Relaxed surfaces of Bi12RhReTa2O28 (P1)

Miller indices refer to the conventional cell with roughly a = 7.9 Å, b = 10.9 Å, c = 7.6 Å, alpha = 90.2°, beta = 90.5°, gamma = 89.8°. A slab's termination, or an adsorbate's site, needn't be the most stable one. Unless it was free, the lattice is the bulk crystal's, which may come from another functional.

A (011) slab (24 Bi, 56 O, 2 Re, 2 Rh and 4 Ta atoms), relaxed in r2SCAN with the first 36 atoms held:
88
Lattice="7.9232 0 0 0.0374 13.2673 0 0 0 27.1525" pbc="T T F"
Bi 5.964 9.772 11.528
Bi 0.367 6.441 11.635
Bi 2.194 9.815 11.61
Bi 2.057 3.265 11.711
Re 3.991 6.549 11.712
Bi 3.663 13.058 11.685
Ta 7.914 13.234 11.684
Bi 5.77 3.318 11.82
O 1.432 1.186 12.104
O 6.499 1.205 12.11
O 0.05 4.417 12.241
O 4.165 11.012 12.172
O 5.309 7.349 12.621
O 2.585 7.383 12.67
O 3.936 5.06 12.876
O 0.038 12.537 13.489
O 1.418 10.086 13.664
O 6.483 10.16 13.69
O 5.232 2.934 14.081
O 2.303 3.104 14.325
O 0.096 6.595 14.333
O 3.947 13.105 14.441
Bi 5.916 1.009 14.723
Ta 0.061 10.924 14.727
Bi 1.839 0.909 14.818
Rh 3.891 4.288 14.789
Bi 0.368 4.436 14.854
Bi 1.932 7.714 14.916
Bi 4.453 11.024 14.892
Bi 6.056 7.519 14.997
O 2.363 5.556 15.333
O 5.485 5.511 15.38
O 7.818 1.806 15.745
O 6.342 11.76 15.724
O 4.038 8.403 15.816
O 1.261 11.987 15.87
O 7.677 2.472 7.184
O 5.303 7.4 8.064
O 2.39 7.539 8.283
O 0.12 11.036 8.334
O 3.802 4.28 8.412
Bi 1.9 5.416 8.539
Bi 5.885 5.501 8.527
O 2.089 1.402 8.598
Bi 0.459 8.862 8.628
Bi 4.111 2.165 8.676
Rh 3.944 8.647 8.746
Bi 6.118 11.906 8.81
Bi 1.959 12.2 8.756
Ta 0.188 2.161 8.86
O 2.411 9.975 9.132
O 5.544 9.926 9.206
O 7.769 6.279 9.522
O 7.85 0.336 9.636
O 4.092 12.776 9.642
O 6.449 2.789 9.691
O 1.157 3.583 9.712
O 5.08 5.547 10.561
O 3.976 8.052 10.55
O 2.336 5.771 10.7
O 0.231 9.04 10.743
O 3.935 2.323 10.786
O 6.701 11.782 10.961
O 1.695 12.045 11.018
O 0.08 9.359 15.832
O 4.979 1.365 16.683
O 3.865 3.875 16.75
O 2.279 1.269 16.933
O 0.326 4.336 17.011
O 6.766 7.257 17.049
O 3.946 11.121 17.02
O 1.749 7.543 17.225
Bi 5.839 5.315 17.563
Bi 2.281 5.284 17.728
Bi 0.378 1.966 17.805
Bi 3.612 8.643 17.867
Bi 1.996 11.99 17.887
Bi 5.982 11.964 17.937
Ta 0.032 8.636 17.98
Re 4.001 2.075 18.086
O 4.162 6.487 18.1
O 7.892 13.06 18.126
O 1.558 9.927 18.2
O 6.595 9.993 18.263
O 2.585 2.951 18.776
O 5.308 2.913 18.861
O 3.925 0.617 19.017
O 0.066 7.713 19.471

A (011) slab (24 Bi, 56 O, 2 Re, 2 Rh and 4 Ta atoms), relaxed in r2SCAN with the first 36 atoms held:
88
Lattice="7.9232 0 0 0.0374 13.2673 0 0 0 26.7148" pbc="T T F"
O 0.202 9.114 11.029
O 3.978 2.362 11.051
O 6.734 11.767 11.175
O 1.697 11.983 11.362
Bi 5.964 9.772 11.703
Bi 0.367 6.441 11.81
Bi 2.194 9.815 11.785
Bi 2.057 3.265 11.886
Re 3.991 6.549 11.887
Bi 3.663 13.058 11.86
Ta 7.914 13.234 11.858
Bi 5.77 3.318 11.995
O 1.432 1.186 12.279
O 6.499 1.205 12.285
O 4.165 11.012 12.347
O 0.05 4.417 12.416
O 5.309 7.349 12.796
O 2.585 7.383 12.845
O 3.936 5.06 13.051
O 0.038 12.537 13.664
O 1.418 10.086 13.839
O 6.483 10.16 13.865
O 5.232 2.934 14.256
O 2.303 3.104 14.5
O 0.096 6.595 14.508
O 3.947 13.105 14.616
Bi 5.916 1.009 14.898
Ta 0.061 10.924 14.902
Bi 1.839 0.909 14.992
Rh 3.891 4.288 14.964
Bi 0.368 4.436 15.029
Bi 1.932 7.714 15.091
Bi 4.453 11.024 15.067
Bi 6.056 7.519 15.172
O 2.363 5.556 15.508
O 5.485 5.511 15.554
O 0.099 3.809 7.549
O 1.273 1.12 7.742
O 6.312 1.397 7.863
O 5.279 7.469 8.221
O 2.344 7.507 8.449
O 0.116 11.122 8.418
Ta 7.886 2.266 8.516
O 3.934 4.366 8.522
Bi 5.882 5.519 8.617
Bi 1.842 5.173 8.735
Bi 0.538 8.89 8.848
Bi 1.683 12.53 8.824
Bi 4.467 2.209 8.864
Rh 3.884 8.609 8.951
Bi 6.046 11.953 8.985
O 2.381 9.898 9.429
O 5.42 9.973 9.483
O 6.304 3.018 9.815
O 7.797 6.226 9.765
O 4.169 12.995 9.843
O 0.088 0.397 9.949
O 1.277 3.177 9.875
O 3.954 7.993 10.721
O 5.069 5.571 10.772
O 2.335 5.714 10.98
O 7.815 1.794 15.948
O 4.04 8.412 16.111
O 7.942 9.277 16.092
O 6.35 11.667 16.074
O 1.296 11.8 16.131
O 4.97 1.299 16.959
O 3.877 3.825 16.955
O 2.255 1.149 17.201
O 0.343 4.311 17.243
O 3.92 11.143 17.271
O 6.864 7.208 17.527
Bi 5.799 5.181 17.707
O 1.685 7.561 17.686
Bi 2.288 5.139 17.9
Ta 0.025 8.788 17.869
Bi 0.339 1.912 18.003
Bi 3.632 8.542 18.144
Bi 2.01 12.028 18.122
Bi 5.916 11.947 18.186
Re 3.981 2.023 18.324
O 4.205 6.448 18.337
O 7.847 13.026 18.33
O 6.545 9.875 18.536
O 1.414 9.93 18.571
O 2.539 2.938 18.965
O 5.266 2.906 19.111
O 3.898 0.586 19.305

A (100) slab (24 Bi, 56 O, 2 Re, 2 Rh and 4 Ta atoms), relaxed in r2SCAN with the first 40 atoms held:
88
Lattice="7.6177 0 0 0.0572 10.8221 0 0 0 30.5243" pbc="T T F"
O 2.347 1.555 12.692
O 5.597 1.451 12.847
O 1.974 4.928 12.81
Ta 0.099 5.404 12.764
Ta 3.918 5.527 12.835
O 5.816 6.089 12.865
O 6.101 9.287 12.882
O 1.806 9.243 12.989
Bi 3.932 0.149 13.16
Bi 0.157 10.745 13.16
O 4.235 3.995 14.03
O 7.354 4.161 14.239
O 3.535 6.822 14.197
O 0.417 6.706 14.475
Bi 2.11 2.816 14.641
Bi 5.928 8.03 14.714
Bi 5.83 2.69 14.858
Bi 2.017 8.228 14.977
O 3.655 1.249 15.109
O 0.438 1.308 15.1
O 7.517 9.547 15.151
O 4.289 9.597 15.373
Bi 0.202 5.534 16.437
Rh 0.132 0.069 16.684
O 5.743 0.545 16.73
O 2.423 3.9 16.715
O 2.164 10.472 16.729
Re 3.932 0.004 16.783
O 5.672 3.903 16.784
O 6.264 6.94 16.817
O 1.783 6.919 16.944
Bi 3.994 5.334 17.226
O 3.624 1.502 17.841
O 0.338 1.578 18.029
O 4.268 9.643 18.098
O 7.581 9.546 18.273
Bi 5.889 2.571 18.571
Bi 1.975 2.774 18.718
Bi 1.975 8.297 18.748
Bi 6.107 8.128 18.839
O 3.94 10.816 7.331
Bi 0.337 5.67 8.265
O 5.575 3.85 8.718
O 1.532 7.226 8.82
Re 3.865 0.062 9.024
O 1.826 4.44 9.141
Bi 4.247 5.401 9.211
Rh 0.081 0.12 9.299
O 5.697 0.479 9.256
O 2.111 10.583 9.281
O 6.236 6.429 9.373
O 0.285 1.922 9.617
O 3.607 1.73 9.812
O 4.227 9.294 9.837
O 7.547 9.4 10.299
Bi 5.765 2.645 10.43
Bi 1.985 8.242 10.633
Bi 1.891 3.04 10.746
Bi 5.992 7.964 10.977
O 4.192 4.309 11.13
O 3.637 6.784 11.331
O 7.388 4.116 11.441
O 0.39 6.989 11.638
O 4.279 4.261 19.113
O 7.342 4.221 19.204
O 3.541 6.722 19.277
O 0.389 7.025 19.551
O 2.079 1.541 20.683
O 1.994 4.866 20.736
Ta 0.136 5.311 20.709
Ta 3.917 5.464 20.769
Bi 3.898 0.031 20.885
O 5.841 6.138 20.916
O 5.881 1.371 21.055
O 5.64 9.177 21.105
O 2.29 9.315 21.297
Bi 0.133 10.699 21.294
O 4.337 3.858 21.814
O 7.318 3.973 21.995
O 3.488 6.721 22.136
O 0.434 6.717 22.286
Bi 2.14 2.452 22.575
Bi 6.086 7.743 22.591
Bi 5.864 2.61 22.745
O 3.666 0.923 22.799
O 0.382 1.28 22.887
O 7.61 9.256 22.949
Bi 1.956 8.065 22.959

A (001) slab (24 Bi, 56 O, 2 Re, 2 Rh and 4 Ta atoms), relaxed in r2SCAN with the first 35 atoms held:
88
Lattice="7.9232 0 0 0.0377 10.8222 0 0 0 29.0593" pbc="T T F"
Bi 0.33 0.007 11.689
Ta 7.876 5.35 11.66
Rh 3.891 10.671 11.721
Bi 3.626 5.207 11.762
O 6.696 3.756 11.942
O 5.232 9.156 11.919
O 1.66 4.041 11.971
O 2.303 9.436 12.021
O 0.164 1.501 13.346
O 4.128 3.811 13.336
Bi 5.927 2.426 13.52
O 7.924 5.816 13.538
Bi 5.916 7.949 13.55
Bi 2.156 2.509 13.563
O 3.9 0.258 13.698
Bi 1.839 7.921 13.685
O 7.818 9.188 13.929
O 3.909 6.828 13.992
O 1.381 3.909 15.089
O 6.446 3.986 15.068
O 5.044 9.215 15.205
O 2.313 9.478 15.238
Ta 0.023 5.206 15.478
Bi 0.367 10.583 15.52
Re 3.991 10.716 15.521
Bi 4.415 5.384 15.555
O 2.548 1.126 15.827
O 5.272 1.07 15.806
O 6.305 6.463 15.814
O 1.224 6.733 15.803
O 3.979 6.808 17.24
O 0.05 9.274 17.179
O 3.936 10.165 17.329
O 0.051 4.635 17.373
Bi 2.057 8.027 17.406
O 4.894 10.439 7.095
O 1.216 3.957 7.454
O 6.241 4.076 7.693
O 2.068 1.12 7.774
O 2.336 9.563 7.773
Bi 0.258 10.713 7.89
Bi 4.504 5.34 8
Ta 7.881 5.119 8.081
Re 3.591 0.016 8.173
O 6.257 6.56 8.156
O 1.047 6.684 8.262
O 4.138 1.665 8.795
O 0.052 1.359 9.471
Bi 1.919 2.659 9.474
O 3.977 6.917 9.534
O 0.077 9.409 9.498
Bi 1.983 7.987 9.655
O 0.061 4.475 9.828
Bi 5.804 8.105 9.788
O 3.946 10.082 9.775
O 4.193 4.161 9.89
Bi 5.92 2.611 9.967
O 1.431 6.545 11.225
O 6.526 6.605 11.171
O 2.242 1.157 11.252
O 5.422 1.2 11.485
O 0.159 1.447 17.4
Bi 1.88 2.702 17.46
O 4.177 3.785 17.511
Bi 5.777 8.128 17.478
Bi 6.125 2.682 17.587
O 5.516 1.187 19.145
O 2.458 1.327 19.148
O 6.427 6.618 19.099
O 1.414 6.699 19.112
Rh 3.939 10.72 19.336
Bi 3.698 5.075 19.379
Bi 0.243 10.618 19.391
Ta 7.901 5.204 19.504
O 5.333 9.235 19.502
O 6.65 3.712 19.599
O 1.605 4.008 19.617
O 2.319 9.506 19.648
O 3.851 6.904 20.733
O 7.834 8.862 20.687
O 4.1 3.502 20.801
Bi 5.924 7.766 20.934
O 0.192 1.255 20.953
Bi 1.835 7.822 20.995
Bi 5.755 2.123 21.067
Bi 2.225 2.181 21.14
O 3.93 0.644 21.175
O 7.904 5.795 21.215
